Relaxed crystal structures

UCuGa (P63/mmc), relaxed in r2SCAN:
{"group": "P6_3/mmc", "cell": {"a": 4.62, "c": 5.722}, "sites": [["U", "2a", 0, 0, 0], ["Cu", "2c", "1/3", "2/3", 0.25], ["Ga", "2d", "1/3", "2/3", 0.75]]}

UCuSi (P63/mmc), relaxed in r2SCAN:
{"group": "P6_3/mmc", "cell": {"a": 4.122, "c": 7.772}, "sites": [["U", "2a", 0, 0, 0], ["Cu", "2c", "1/3", "2/3", 0.25], ["Si", "2d", "1/3", "2/3", 0.75]]}

RhCuSi (Pnma), relaxed in r2SCAN:
{"group": "Pnma", "cell": {"a": 5.073, "b": 3.917, "c": 7.504}, "sites": [["Cu", "4c", 0.0357, 0.25, 0.7176], ["Rh", "4c", 0.1927, 0.25, 0.0624], ["Si", "4c", 0.7124, 0.25, 0.1112]]}

PdCuSn (Pnma), relaxed in r2SCAN:
{"group": "Pnma", "cell": {"a": 5.583, "b": 4.285, "c": 8.055}, "sites": [["Pd", "4c", 0.0323, 0.25, 0.79], ["Cu", "4c", 0.2363, 0.25, 0.1173], ["Sn", "4c", 0.7205, 0.25, 0.0636]]}

PdCuSn (Pnma), relaxed in r2SCAN:
{"group": "Pnma", "cell": {"a": 5.136, "b": 4.443, "c": 8.483}, "sites": [["Cu", "4c", 0.1404, 0.25, 0.6909], ["Pd", "4c", 0.1928, 0.25, 0.0163], ["Sn", "4c", 0.6887, 0.25, 0.1448]]}

PtCuSi (Pnma), relaxed in r2SCAN:
{"group": "Pnma", "cell": {"a": 6.286, "b": 3.933, "c": 6.962}, "sites": [["Cu", "4c", 0.0652, 0.25, 0.6194], ["Pt", "4c", 0.158, 0.25, 0.0133], ["Si", "4c", 0.7937, 0.25, 0.171]]}

IrCuSi (Pnma), relaxed in r2SCAN:
{"group": "Pnma", "cell": {"a": 6.327, "b": 3.754, "c": 6.928}, "sites": [["Cu", "4c", 0.033, 0.25, 0.6518], ["Ir", "4c", 0.1538, 0.25, 0.0597], ["Si", "4c", 0.7759, 0.25, 0.1292]]}
